Relaxed structures from a DFT study of these cases:
- a 2-atom Bi cluster on bare monoclinic HfO2(-111)
- a single Bi adatom on bare monoclinic HfO2(-111)
- a 3-atom Bi cluster on bare monoclinic HfO2(-111)
- a 4-atom Bi cluster on bare monoclinic HfO2(-111)
- a 5-atom Bi cluster on bare monoclinic HfO2(-111)
- a 6-atom Bi cluster on bare monoclinic HfO2(-111)

They can include metastable forms and reference structures, such as a clean host or a free molecule. Learned potentials proposed many of the starting structures, and made any amorphous part.

A slab (Bi2Hf36O72), relaxed in PBEsol with the first 36 atoms held:
110
Lattice="11.8704 0 0 -4.9449 11.0328 0 0 0 27.3" pbc="T T F"
O 7.924 3.174 2
O 2.319 6.852 2
O -3.286 10.529 2
O 10.59 0.416 2.448
O 4.985 4.093 2.448
O -0.62 7.771 2.448
O 4.385 0.5 2.553
O -1.22 4.177 2.553
O 5.045 7.855 2.553
O 8.164 0.628 2.949
Hf 9.442 2.306 2.904
O 2.559 4.306 2.949
Hf 3.837 5.984 2.904
O -3.046 7.983 2.949
Hf -1.768 9.662 2.904
O 1.771 1.988 3.136
O 8.036 5.665 3.136
O 2.431 9.343 3.136
Hf 3.79 2.556 3.16
Hf -1.815 6.234 3.16
Hf 4.451 9.911 3.16
Hf 6.25 0.095 3.445
Hf 0.579 0.316 3.425
Hf 0.645 3.772 3.445
Hf 6.844 3.994 3.425
Hf 6.91 7.45 3.445
Hf 1.239 7.671 3.425
O 5.826 2.098 3.943
O 0.221 5.776 3.943
O 6.486 9.454 3.943
O -0.571 2.208 4.154
O 5.695 5.886 4.154
O 0.09 9.564 4.154
O 8.513 3.06 4.492
O 2.908 6.738 4.492
O -2.697 10.416 4.492
O 3.734 2.886 5.131
O -1.872 6.568 5.132
O 4.395 10.242 5.129
O 6.631 0.183 5.495
O 1.028 3.856 5.497
O 7.294 7.533 5.498
O 0.227 0.26 5.729
O 6.494 3.938 5.729
O 0.887 7.614 5.73
Hf 5.479 2.016 6.027
Hf -0.125 5.697 6.026
Hf 6.147 9.374 6.031
O 4.208 0.427 6.202
O -1.392 4.104 6.201
O 4.875 7.781 6.213
Hf -0.284 2.238 6.273
Hf 5.977 5.914 6.271
Hf 0.378 9.596 6.27
Hf 8.534 3.533 6.494
Hf 2.927 7.21 6.497
Hf -2.682 10.883 6.507
O 9.638 1.677 6.567
O 4.031 5.345 6.561
O -1.563 9.026 6.576
Hf 8.371 0.082 6.741
Hf 2.765 3.752 6.747
Hf -2.838 7.443 6.75
O 1.756 1.831 7.046
O 2.421 9.19 7.038
O 8.022 5.516 7.051
O 7.22 1.918 7.276
O 1.614 5.59 7.276
O -3.988 9.27 7.282
O 4.518 2.89 7.641
O -1.092 6.563 7.636
O 5.175 10.27 7.622
O -0.268 2.698 8.287
O 5.983 6.336 8.288
O 0.415 10.095 8.27
O 8.81 3.577 8.618
O 3.218 7.236 8.617
O -2.41 10.916 8.636
O 8.033 0 8.828
O 2.419 3.668 8.831
O -3.183 7.35 8.836
Hf 7.608 2.007 9.329
Hf 7.688 5.436 9.313
Hf 1.999 5.672 9.327
Hf 2.062 9.135 9.34
Hf 1.401 1.764 9.351
Hf -3.597 9.349 9.373
Hf 4.459 3.216 9.611
Hf -1.139 6.893 9.605
O 0.882 7.457 9.623
Hf 5.113 10.562 9.596
O 0.21 0.084 9.688
O 6.483 3.793 9.665
O 6.301 8.794 9.68
O 5.697 1.478 9.834
O 0.089 5.143 9.837
Hf 5.047 7.142 9.844
Hf -1.189 3.458 9.876
Hf -0.522 10.824 9.859
O 9.468 1.607 10.211
O 3.864 5.268 10.217
O -1.657 8.944 10.153
O 3.269 1.679 10.311
O -2.344 5.355 10.317
O 3.92 9.031 10.313
O 0.325 2.592 10.775
O 6.614 6.313 10.78
O 0.994 9.957 10.765
Bi 7.802 8.018 12.432
Bi 6.884 7.67 14.883

A slab (Bi2Hf36O72), relaxed in rev-vdW-DF2 with the first 36 atoms held:
110
Lattice="11.8704 0 0 -4.9449 11.0328 0 0 0 27.3" pbc="T T F"
O 7.924 3.174 2
O 2.319 6.852 2
O -3.286 10.529 2
O 10.59 0.416 2.448
O 4.985 4.093 2.448
O -0.62 7.771 2.448
O 4.385 0.5 2.553
O -1.22 4.177 2.553
O 5.045 7.855 2.553
O 8.164 0.628 2.949
Hf 9.442 2.306 2.904
O 2.559 4.306 2.949
Hf 3.837 5.984 2.904
O -3.046 7.983 2.949
Hf -1.768 9.662 2.904
O 1.771 1.988 3.136
O 8.036 5.665 3.136
O 2.431 9.343 3.136
Hf 3.79 2.556 3.16
Hf -1.815 6.234 3.16
Hf 4.451 9.911 3.16
Hf 6.25 0.095 3.445
Hf 0.579 0.316 3.425
Hf 0.645 3.772 3.445
Hf 6.844 3.994 3.425
Hf 6.91 7.45 3.445
Hf 1.239 7.671 3.425
O 5.826 2.098 3.943
O 0.221 5.776 3.943
O 6.486 9.454 3.943
O -0.571 2.208 4.154
O 5.695 5.886 4.154
O 0.09 9.564 4.154
O 8.513 3.06 4.492
O 2.908 6.738 4.492
O -2.697 10.416 4.492
O 3.728 2.889 5.144
O -1.871 6.568 5.144
O 4.389 10.236 5.144
O 6.64 0.182 5.509
O 1.035 3.864 5.515
O 7.296 7.536 5.516
O 0.222 0.257 5.746
O 6.489 3.943 5.753
O 0.883 7.611 5.752
Hf 5.482 2.024 6.042
Hf 6.145 9.377 6.046
Hf -0.12 5.699 6.051
O 4.21 0.424 6.213
O -1.393 4.101 6.213
Hf -0.284 2.24 6.297
Hf 5.971 5.925 6.336
O 4.873 7.779 6.251
Hf 0.377 9.596 6.296
Hf 8.531 3.527 6.505
Hf 2.923 7.199 6.523
Hf -2.678 10.886 6.521
O 9.637 1.669 6.591
O 4.024 5.344 6.587
O -1.565 9.018 6.601
Hf 8.368 0.073 6.767
Hf 2.76 3.748 6.778
Hf -2.838 7.429 6.767
O 1.752 1.827 7.064
O 8.028 5.51 7.074
O 2.418 9.183 7.071
O 7.213 1.922 7.307
O 1.612 5.599 7.334
O -3.996 9.266 7.313
O 4.517 2.878 7.668
O -1.103 6.53 7.678
O 5.187 10.249 7.669
O -0.28 2.701 8.329
O 0.394 10.081 8.319
O 5.985 6.318 8.374
O 8.814 3.583 8.648
O 3.245 7.253 8.693
O -2.387 10.911 8.656
O 8.028 0.007 8.853
O 2.386 3.647 8.866
O -3.186 7.34 8.867
Hf 7.687 5.413 9.331
Hf 1.409 1.772 9.403
Hf 7.606 1.998 9.375
Hf 2.019 5.668 9.405
Hf 2.052 9.137 9.385
Hf -3.612 9.341 9.378
Hf 4.463 3.191 9.649
O 0.855 7.465 9.595
Hf 5.126 10.599 9.645
O 0.22 0.096 9.705
Hf -1.149 6.889 9.658
O 6.5 3.77 9.757
O 5.706 1.435 9.876
Hf -1.187 3.465 9.937
O 0.099 5.147 9.925
O 6.341 8.803 9.891
Hf -0.542 10.812 9.929
Hf 4.983 7.197 9.999
O 3.94 5.164 10.14
O 9.465 1.607 10.285
O -1.755 8.935 10.291
O 3.262 1.659 10.396
O -2.348 5.344 10.387
O 3.923 9.103 10.353
O 0.327 2.587 10.845
O 0.974 9.922 10.839
O 6.675 6.292 10.873
Bi 3.519 6.984 12.885
Bi 6.208 6.361 13.076

A slab (Bi3Hf36O72, net moment 1 μB), relaxed in r2SCAN+rVV10 with the first 36 atoms held:
111
Lattice="11.8704 0 0 -4.9449 11.0328 0 0 0 27.3" pbc="T T F"
O 7.924 3.174 2
O 2.319 6.852 2
O -3.286 10.529 2
O 10.59 0.416 2.448
O 4.985 4.093 2.448
O -0.62 7.771 2.448
O 4.385 0.5 2.553
O -1.22 4.177 2.553
O 5.045 7.855 2.553
O 8.164 0.628 2.949
Hf 9.442 2.306 2.904
O 2.559 4.306 2.949
Hf 3.837 5.984 2.904
O -3.046 7.983 2.949
Hf -1.768 9.662 2.904
O 1.771 1.988 3.136
O 8.036 5.665 3.136
O 2.431 9.343 3.136
Hf 3.79 2.556 3.16
Hf -1.815 6.234 3.16
Hf 4.451 9.911 3.16
Hf 6.25 0.095 3.445
Hf 0.579 0.316 3.425
Hf 0.645 3.772 3.445
Hf 6.844 3.994 3.425
Hf 6.91 7.45 3.445
Hf 1.239 7.671 3.425
O 5.826 2.098 3.943
O 0.221 5.776 3.943
O 6.486 9.454 3.943
O -0.571 2.208 4.154
O 5.695 5.886 4.154
O 0.09 9.564 4.154
O 8.513 3.06 4.492
O 2.908 6.738 4.492
O -2.697 10.416 4.492
O 3.738 2.903 5.133
O -1.869 6.581 5.128
O 4.397 10.239 5.132
O 6.637 0.174 5.499
O 1.03 3.854 5.5
O 7.296 7.538 5.5
O 0.229 0.261 5.732
O 6.496 3.943 5.737
O 0.891 7.624 5.733
Hf 5.483 2.031 6.03
Hf 6.148 9.374 6.034
Hf -0.12 5.709 6.051
O 4.215 0.431 6.182
O -1.387 4.103 6.197
O 4.874 7.783 6.206
Hf -0.284 2.243 6.271
Hf 5.985 5.925 6.28
Hf 0.366 9.597 6.274
Hf 8.542 3.54 6.498
Hf 2.932 7.185 6.495
Hf -2.673 10.901 6.489
O 9.636 1.67 6.56
O 4.047 5.348 6.584
O -1.566 9.039 6.594
Hf 8.379 0.087 6.731
Hf 2.757 3.764 6.756
Hf -2.825 7.426 6.755
O 1.76 1.846 7.041
O 8.025 5.519 7.053
O 2.422 9.178 7.056
O 7.217 1.917 7.274
O 1.628 5.602 7.272
O -3.986 9.28 7.284
O 4.508 2.873 7.647
O -1.126 6.549 7.631
O 5.179 10.246 7.642
O -0.276 2.681 8.282
O 6.027 6.423 8.287
O 0.432 10.132 8.287
O 8.827 3.553 8.608
O 3.23 7.253 8.645
O -2.374 10.947 8.606
O 2.417 3.692 8.849
O 3.089 11.03 8.818
O -3.157 7.37 8.869
Hf 2.126 9.088 9.239
Hf 1.395 1.81 9.349
Hf 7.608 1.995 9.327
Hf 7.681 5.457 9.345
Hf -3.609 9.376 9.33
Hf 2.003 5.698 9.406
O 0.832 7.515 9.423
O 0.227 0.124 9.645
Hf 4.479 3.226 9.609
O 6.495 3.78 9.615
Hf 5.129 10.592 9.611
O 0.058 5.145 9.709
Hf -1.144 6.899 9.657
Hf -0.586 10.853 9.822
O 5.714 1.449 9.893
Hf -1.202 3.486 9.859
Hf 5.094 7.143 9.888
O 6.357 8.841 9.854
O 3.973 5.23 10.143
O 9.463 1.591 10.23
O -1.738 9.047 10.222
O 3.274 1.671 10.312
O -2.35 5.321 10.322
O 3.925 9.064 10.309
O 0.328 2.636 10.776
O 6.612 6.276 10.785
O 1.001 9.903 10.803
Bi 2.021 6.38 12.626
Bi 1.248 9.231 12.888
Bi -0.778 7.087 12.987

A slab (Bi3Hf36O72, net moment 1 μB), relaxed in r2SCAN+rVV10 with the first 36 atoms held:
111
Lattice="11.8704 0 0 -4.9449 11.0328 0 0 0 27.3" pbc="T T F"
O 7.924 3.174 2
O 2.319 6.852 2
O -3.286 10.529 2
O 10.59 0.416 2.448
O 4.985 4.093 2.448
O -0.62 7.771 2.448
O 4.385 0.5 2.553
O -1.22 4.177 2.553
O 5.045 7.855 2.553
O 8.164 0.628 2.949
Hf 9.442 2.306 2.904
O 2.559 4.306 2.949
Hf 3.837 5.984 2.904
O -3.046 7.983 2.949
Hf -1.768 9.662 2.904
O 1.771 1.988 3.136
O 8.036 5.665 3.136
O 2.431 9.343 3.136
Hf 3.79 2.556 3.16
Hf -1.815 6.234 3.16
Hf 4.451 9.911 3.16
Hf 6.25 0.095 3.445
Hf 0.579 0.316 3.425
Hf 0.645 3.772 3.445
Hf 6.844 3.994 3.425
Hf 6.91 7.45 3.445
Hf 1.239 7.671 3.425
O 5.826 2.098 3.943
O 0.221 5.776 3.943
O 6.486 9.454 3.943
O -0.571 2.208 4.154
O 5.695 5.886 4.154
O 0.09 9.564 4.154
O 8.513 3.06 4.492
O 2.908 6.738 4.492
O -2.697 10.416 4.492
O 3.733 2.89 5.127
O -1.867 6.565 5.134
O 4.394 10.255 5.133
O 6.633 0.165 5.502
O 1.029 3.861 5.497
O 7.297 7.532 5.499
O 0.228 0.261 5.734
O 6.493 3.946 5.734
O 0.896 7.621 5.732
Hf 5.493 2.029 6.047
Hf -0.121 5.699 6.035
Hf 6.141 9.383 6.032
O 4.226 0.423 6.232
O -1.393 4.11 6.206
O 4.876 7.786 6.185
Hf -0.283 2.247 6.271
Hf 5.981 5.918 6.278
Hf 0.366 9.593 6.278
Hf 8.531 3.522 6.512
Hf 2.94 7.209 6.481
O -1.58 9.022 6.547
Hf -2.674 10.887 6.491
O 9.655 1.672 6.583
O 4.035 5.361 6.581
Hf 2.772 3.752 6.744
Hf -2.838 7.428 6.743
Hf 8.37 0.102 6.752
O 1.761 1.833 7.043
O 8.029 5.508 7.054
O 2.424 9.194 7.063
O 7.233 1.921 7.261
O 1.62 5.606 7.279
O -3.993 9.27 7.28
O 4.49 2.897 7.62
O -1.073 6.581 7.649
O 5.164 10.231 7.643
O -0.234 2.762 8.267
O 6.021 6.432 8.281
O 0.378 9.961 8.318
O 3.209 7.274 8.615
O -2.367 10.894 8.602
O 8.82 3.559 8.654
O 2.439 3.69 8.842
O -3.165 7.356 8.835
O 3.069 11.031 8.85
Hf 1.392 1.793 9.331
Hf 7.679 5.444 9.334
Hf 2.005 5.691 9.333
Hf 2.129 9.095 9.267
Hf -3.603 9.346 9.336
Hf 7.613 2.006 9.422
O 6.44 3.799 9.487
O 0.238 0.105 9.593
O 5.638 1.426 9.627
Hf 4.462 3.217 9.619
Hf -1.131 6.907 9.621
Hf 5.14 10.579 9.608
O 0.904 7.489 9.72
O 0.097 5.165 9.823
Hf -0.589 10.851 9.823
Hf -1.184 3.478 9.861
Hf 5.093 7.136 9.887
O 6.368 8.825 9.879
O 9.617 1.548 10.097
O 3.864 5.311 10.22
O 3.242 1.644 10.282
O -2.322 5.374 10.317
O -1.735 8.968 10.252
O 3.918 9.034 10.339
O 0.341 2.615 10.769
O 6.599 6.251 10.777
O 1.039 10.023 10.814
Bi 7.739 2.348 12.605
Bi 1.521 10.733 12.846
Bi 4.859 2.232 13.054

A slab (Bi3Hf36O72, net moment 1 μB), relaxed in r2SCAN+rVV10 with the first 36 atoms held:
111
Lattice="11.8704 0 0 -4.9449 11.0328 0 0 0 27.3" pbc="T T F"
O 7.924 3.174 2
O 2.319 6.852 2
O -3.286 10.529 2
O 10.59 0.416 2.448
O 4.985 4.093 2.448
O -0.62 7.771 2.448
O 4.385 0.5 2.553
O -1.22 4.177 2.553
O 5.045 7.855 2.553
O 8.164 0.628 2.949
Hf 9.442 2.306 2.904
O 2.559 4.306 2.949
Hf 3.837 5.984 2.904
O -3.046 7.983 2.949
Hf -1.768 9.662 2.904
O 1.771 1.988 3.136
O 8.036 5.665 3.136
O 2.431 9.343 3.136
Hf 3.79 2.556 3.16
Hf -1.815 6.234 3.16
Hf 4.451 9.911 3.16
Hf 6.25 0.095 3.445
Hf 0.579 0.316 3.425
Hf 0.645 3.772 3.445
Hf 6.844 3.994 3.425
Hf 6.91 7.45 3.445
Hf 1.239 7.671 3.425
O 5.826 2.098 3.943
O 0.221 5.776 3.943
O 6.486 9.454 3.943
O -0.571 2.208 4.154
O 5.695 5.886 4.154
O 0.09 9.564 4.154
O 8.513 3.06 4.492
O 2.908 6.738 4.492
O -2.697 10.416 4.492
O 3.735 2.898 5.134
O -1.869 6.576 5.124
O 4.395 10.235 5.131
O 6.636 0.174 5.499
O 1.031 3.847 5.499
O 7.291 7.541 5.498
O 0.231 0.261 5.729
O 6.494 3.944 5.737
O 0.89 7.622 5.732
Hf 5.482 2.032 6.03
Hf -0.11 5.702 6.041
Hf 6.145 9.376 6.033
O 4.216 0.43 6.191
O -1.381 4.104 6.211
O 4.877 7.781 6.225
Hf -0.284 2.238 6.273
Hf 5.982 5.925 6.295
Hf 0.366 9.595 6.27
O 9.632 1.673 6.55
Hf 8.54 3.543 6.496
Hf 2.932 7.178 6.5
Hf -2.672 10.898 6.493
O 4.045 5.343 6.579
O -1.567 9.037 6.585
Hf 8.378 0.092 6.727
Hf -2.84 7.432 6.736
Hf 2.757 3.762 6.761
O 8.03 5.522 7.043
O 1.763 1.838 7.053
O 2.424 9.175 7.052
O 7.218 1.925 7.273
O 1.629 5.597 7.265
O -3.989 9.283 7.285
O 4.512 2.875 7.649
O -1.124 6.566 7.609
O 5.188 10.264 7.634
O -0.29 2.64 8.287
O 6.018 6.386 8.31
O 0.428 10.115 8.289
O 8.824 3.562 8.614
O -2.363 10.921 8.618
O 3.225 7.244 8.661
O 8.029 0.001 8.806
O -3.161 7.365 8.844
O 2.412 3.681 8.851
Hf 2.128 9.086 9.229
Hf 7.608 1.992 9.329
Hf -3.605 9.359 9.339
Hf 1.397 1.803 9.358
Hf 7.676 5.456 9.355
Hf 2.017 5.682 9.425
O 0.84 7.502 9.443
Hf 4.48 3.216 9.615
O 6.499 3.767 9.643
O 0.039 5.13 9.628
Hf -1.14 6.887 9.586
Hf 5.138 10.601 9.6
O 0.242 0.114 9.668
Hf -0.576 10.834 9.829
O 5.717 1.423 9.884
Hf -1.206 3.484 9.851
Hf 5.088 7.139 9.939
O 6.358 8.835 9.851
O 3.984 5.207 10.126
O 9.464 1.589 10.225
O -1.726 8.997 10.242
O 3.277 1.657 10.316
O -2.33 5.35 10.334
O 3.927 9.088 10.267
O 0.332 2.655 10.777
O 6.638 6.28 10.799
O 0.999 9.855 10.819
Bi 1.38 5.971 12.568
Bi 1.006 8.918 12.837
Bi 3.684 7.664 13.135

A slab (Bi3Hf36O72, net moment 1 μB), relaxed in r2SCAN+rVV10 with the first 36 atoms held:
111
Lattice="11.8704 0 0 -4.9449 11.0328 0 0 0 27.3" pbc="T T F"
O 7.924 3.174 2
O 2.319 6.852 2
O -3.286 10.529 2
O 10.59 0.416 2.448
O 4.985 4.093 2.448
O -0.62 7.771 2.448
O 4.385 0.5 2.553
O -1.22 4.177 2.553
O 5.045 7.855 2.553
O 8.164 0.628 2.949
Hf 9.442 2.306 2.904
O 2.559 4.306 2.949
Hf 3.837 5.984 2.904
O -3.046 7.983 2.949
Hf -1.768 9.662 2.904
O 1.771 1.988 3.136
O 8.036 5.665 3.136
O 2.431 9.343 3.136
Hf 3.79 2.556 3.16
Hf -1.815 6.234 3.16
Hf 4.451 9.911 3.16
Hf 6.25 0.095 3.445
Hf 0.579 0.316 3.425
Hf 0.645 3.772 3.445
Hf 6.844 3.994 3.425
Hf 6.91 7.45 3.445
Hf 1.239 7.671 3.425
O 5.826 2.098 3.943
O 0.221 5.776 3.943
O 6.486 9.454 3.943
O -0.571 2.208 4.154
O 5.695 5.886 4.154
O 0.09 9.564 4.154
O 8.513 3.06 4.492
O 2.908 6.738 4.492
O -2.697 10.416 4.492
O 3.736 2.906 5.127
O -1.869 6.564 5.131
O 4.399 10.263 5.132
O 6.637 0.177 5.499
O 1.033 3.86 5.499
O 7.299 7.53 5.497
O 0.23 0.267 5.737
O 6.494 3.948 5.731
O 0.887 7.617 5.733
Hf 5.485 2.03 6.05
Hf -0.118 5.694 6.032
Hf 6.142 9.384 6.029
O 4.216 0.427 6.191
O -1.394 4.107 6.2
O 4.873 7.788 6.178
Hf -0.28 2.247 6.278
Hf 5.971 5.919 6.272
Hf 0.377 9.598 6.27
Hf 8.535 3.51 6.495
Hf 2.931 7.227 6.489
Hf -2.669 10.898 6.499
O 9.655 1.671 6.585
O 4.042 5.362 6.593
O -1.571 9.025 6.562
Hf -2.831 7.445 6.73
Hf 8.363 0.091 6.755
Hf 2.781 3.752 6.755
O 2.424 9.203 7.038
O 1.762 1.842 7.052
O 8.029 5.502 7.054
O 7.232 1.925 7.27
O 1.619 5.602 7.284
O -3.994 9.273 7.273
O 4.481 2.872 7.63
O -1.085 6.565 7.641
O 5.169 10.226 7.646
O -0.235 2.762 8.283
O 6.038 6.464 8.285
O 0.386 10.044 8.278
O 8.838 3.576 8.643
O 3.236 7.271 8.603
O -2.378 10.907 8.607
O 8.023 0.019 8.849
O -3.177 7.353 8.816
O 2.45 3.695 8.868
Hf 7.734 5.411 9.236
Hf 1.419 1.78 9.342
Hf 2 5.701 9.329
Hf 2.061 9.166 9.345
Hf -3.599 9.35 9.325
Hf 7.614 2.022 9.408
O 6.436 3.839 9.412
O 0.23 0.106 9.603
Hf -1.134 6.917 9.609
O 0.888 7.483 9.631
Hf 5.141 10.582 9.608
O 5.665 1.469 9.703
Hf 4.464 3.221 9.654
Hf 5.024 7.177 9.823
Hf -1.165 3.47 9.887
O 0.099 5.168 9.861
O 6.38 8.809 9.899
Hf -0.537 10.844 9.857
O 9.584 1.556 10.136
O 3.873 5.373 10.218
O -1.743 8.945 10.225
O 3.254 1.644 10.319
O -2.34 5.389 10.306
O 3.935 9.029 10.31
O 0.351 2.598 10.781
O 6.612 6.223 10.8
O 0.993 9.991 10.772
Bi 7.592 2.667 12.62
Bi 6.87 5.534 12.88
Bi 4.802 3.427 12.996

A slab (Bi3Hf36O72, net moment 1 μB), relaxed in r2SCAN+rVV10 with the first 36 atoms held:
111
Lattice="11.8704 0 0 -4.9449 11.0328 0 0 0 27.3" pbc="T T F"
O 7.924 3.174 2
O 2.319 6.852 2
O -3.286 10.529 2
O 10.59 0.416 2.448
O 4.985 4.093 2.448
O -0.62 7.771 2.448
O 4.385 0.5 2.553
O -1.22 4.177 2.553
O 5.045 7.855 2.553
O 8.164 0.628 2.949
Hf 9.442 2.306 2.904
O 2.559 4.306 2.949
Hf 3.837 5.984 2.904
O -3.046 7.983 2.949
Hf -1.768 9.662 2.904
O 1.771 1.988 3.136
O 8.036 5.665 3.136
O 2.431 9.343 3.136
Hf 3.79 2.556 3.16
Hf -1.815 6.234 3.16
Hf 4.451 9.911 3.16
Hf 6.25 0.095 3.445
Hf 0.579 0.316 3.425
Hf 0.645 3.772 3.445
Hf 6.844 3.994 3.425
Hf 6.91 7.45 3.445
Hf 1.239 7.671 3.425
O 5.826 2.098 3.943
O 0.221 5.776 3.943
O 6.486 9.454 3.943
O -0.571 2.208 4.154
O 5.695 5.886 4.154
O 0.09 9.564 4.154
O 8.513 3.06 4.492
O 2.908 6.738 4.492
O -2.697 10.416 4.492
O 3.735 2.902 5.124
O -1.865 6.573 5.133
O 4.397 10.263 5.132
O 6.637 0.168 5.499
O 1.032 3.862 5.496
O 7.302 7.537 5.498
O 0.225 0.264 5.734
O 6.49 3.947 5.734
O 0.894 7.623 5.732
Hf 5.491 2.029 6.047
Hf -0.121 5.697 6.034
Hf 6.141 9.384 6.033
O 4.217 0.424 6.203
O -1.394 4.111 6.2
O 4.87 7.788 6.164
Hf -0.28 2.25 6.277
Hf 5.984 5.921 6.277
Hf 0.368 9.598 6.271
Hf 8.53 3.525 6.51
Hf 2.941 7.209 6.479
Hf -2.676 10.894 6.491
O 9.659 1.674 6.584
O 4.045 5.359 6.597
O -1.573 9.028 6.561
Hf 8.373 0.107 6.748
Hf 2.774 3.751 6.743
Hf -2.835 7.438 6.74
O 1.76 1.838 7.042
O 8.038 5.513 7.046
O 2.431 9.195 7.052
O 7.234 1.921 7.258
O 1.619 5.604 7.28
O -3.992 9.277 7.285
O 4.469 2.863 7.62
O -1.072 6.579 7.648
O 5.166 10.226 7.649
O -0.238 2.765 8.279
O 6.041 6.498 8.262
O 0.394 10.012 8.3
O 8.846 3.558 8.647
O 3.216 7.278 8.606
O -2.355 10.911 8.606
O 8.021 0.01 8.844
O 2.435 3.692 8.848
O -3.161 7.367 8.833
Hf 2.14 9.099 9.24
Hf 1.404 1.801 9.344
O 6.425 3.828 9.33
Hf 7.691 5.452 9.305
Hf 2.008 5.696 9.33
Hf -3.598 9.355 9.338
Hf 7.632 2.015 9.408
O 0.235 0.117 9.573
Hf 4.456 3.236 9.62
Hf -1.129 6.908 9.619
Hf 5.14 10.59 9.616
O 5.659 1.44 9.663
O 0.906 7.495 9.694
O 0.104 5.168 9.839
Hf -0.584 10.869 9.815
Hf -1.184 3.479 9.879
Hf 5.102 7.147 9.877
O 6.385 8.839 9.918
O 9.58 1.556 10.149
O 3.873 5.322 10.199
O -1.72 8.977 10.238
O 3.26 1.658 10.311
O -2.322 5.38 10.308
O 3.923 9.036 10.316
O 0.344 2.608 10.776
O 6.593 6.215 10.758
O 1.04 9.999 10.784
Bi 6.575 2.983 12.273
Bi 1.07 9.408 12.867
Bi 6.449 0.815 14.186

A slab (Bi3Hf36O72, net moment 1 μB), relaxed in PBEsol with the first 36 atoms held:
111
Lattice="11.8704 0 0 -4.9449 11.0328 0 0 0 27.3" pbc="T T F"
O 7.924 3.174 2
O 2.319 6.852 2
O -3.286 10.529 2
O 10.59 0.416 2.448
O 4.985 4.093 2.448
O -0.62 7.771 2.448
O 4.385 0.5 2.553
O -1.22 4.177 2.553
O 5.045 7.855 2.553
O 8.164 0.628 2.949
Hf 9.442 2.306 2.904
O 2.559 4.306 2.949
Hf 3.837 5.984 2.904
O -3.046 7.983 2.949
Hf -1.768 9.662 2.904
O 1.771 1.988 3.136
O 8.036 5.665 3.136
O 2.431 9.343 3.136
Hf 3.79 2.556 3.16
Hf -1.815 6.234 3.16
Hf 4.451 9.911 3.16
Hf 6.25 0.095 3.445
Hf 0.579 0.316 3.425
Hf 0.645 3.772 3.445
Hf 6.844 3.994 3.425
Hf 6.91 7.45 3.445
Hf 1.239 7.671 3.425
O 5.826 2.098 3.943
O 0.221 5.776 3.943
O 6.486 9.454 3.943
O -0.571 2.208 4.154
O 5.695 5.886 4.154
O 0.09 9.564 4.154
O 8.513 3.06 4.492
O 2.908 6.738 4.492
O -2.697 10.416 4.492
O 3.734 2.903 5.127
O -1.87 6.562 5.13
O 4.396 10.258 5.131
O 6.635 0.178 5.497
O 1.031 3.86 5.497
O 7.297 7.53 5.496
O 0.231 0.266 5.732
O 6.495 3.946 5.727
O 0.888 7.615 5.729
Hf 5.482 2.025 6.044
Hf -0.121 5.688 6.026
Hf 6.138 9.38 6.022
O 4.211 0.425 6.186
O -1.398 4.103 6.197
O 4.87 7.785 6.18
Hf -0.279 2.249 6.275
Hf 5.974 5.92 6.271
Hf 0.38 9.599 6.265
Hf 8.529 3.506 6.494
Hf 2.925 7.221 6.488
Hf -2.675 10.895 6.497
O 9.655 1.671 6.583
O 4.043 5.361 6.592
O -1.569 9.025 6.566
Hf -2.831 7.447 6.731
Hf 8.362 0.094 6.757
Hf 2.783 3.752 6.757
O 2.419 9.2 7.039
O 1.757 1.841 7.053
O 8.023 5.5 7.056
O 7.231 1.922 7.268
O 1.619 5.597 7.28
O -3.993 9.271 7.269
O 4.483 2.867 7.629
O -1.09 6.561 7.633
O 5.167 10.228 7.637
O -0.236 2.767 8.281
O 6.035 6.462 8.284
O 0.392 10.066 8.27
O 8.836 3.575 8.642
O 3.232 7.267 8.603
O -2.381 10.91 8.608
O 8.021 0.018 8.845
O -3.181 7.351 8.812
O 2.449 3.693 8.866
Hf 7.732 5.405 9.237
Hf 1.415 1.776 9.336
Hf 2 5.699 9.325
Hf 2.059 9.161 9.333
Hf -3.599 9.35 9.319
Hf 7.618 2.023 9.408
O 6.436 3.834 9.417
O 0.226 0.102 9.598
Hf -1.138 6.917 9.598
O 0.882 7.48 9.608
Hf 5.138 10.576 9.597
O 5.672 1.47 9.732
Hf 4.461 3.219 9.654
Hf 5.021 7.174 9.817
Hf -0.534 10.842 9.849
Hf -1.165 3.472 9.883
O 0.1 5.17 9.876
O 6.377 8.811 9.898
O 9.578 1.55 10.138
O 3.869 5.369 10.22
O -1.743 8.941 10.213
O 3.254 1.646 10.313
O -2.337 5.388 10.296
O 3.934 9.026 10.297
O 0.343 2.588 10.776
O 6.608 6.231 10.795
O 0.982 9.968 10.762
Bi 7.71 2.744 12.613
Bi 6.847 5.559 12.886
Bi 4.889 3.369 12.974
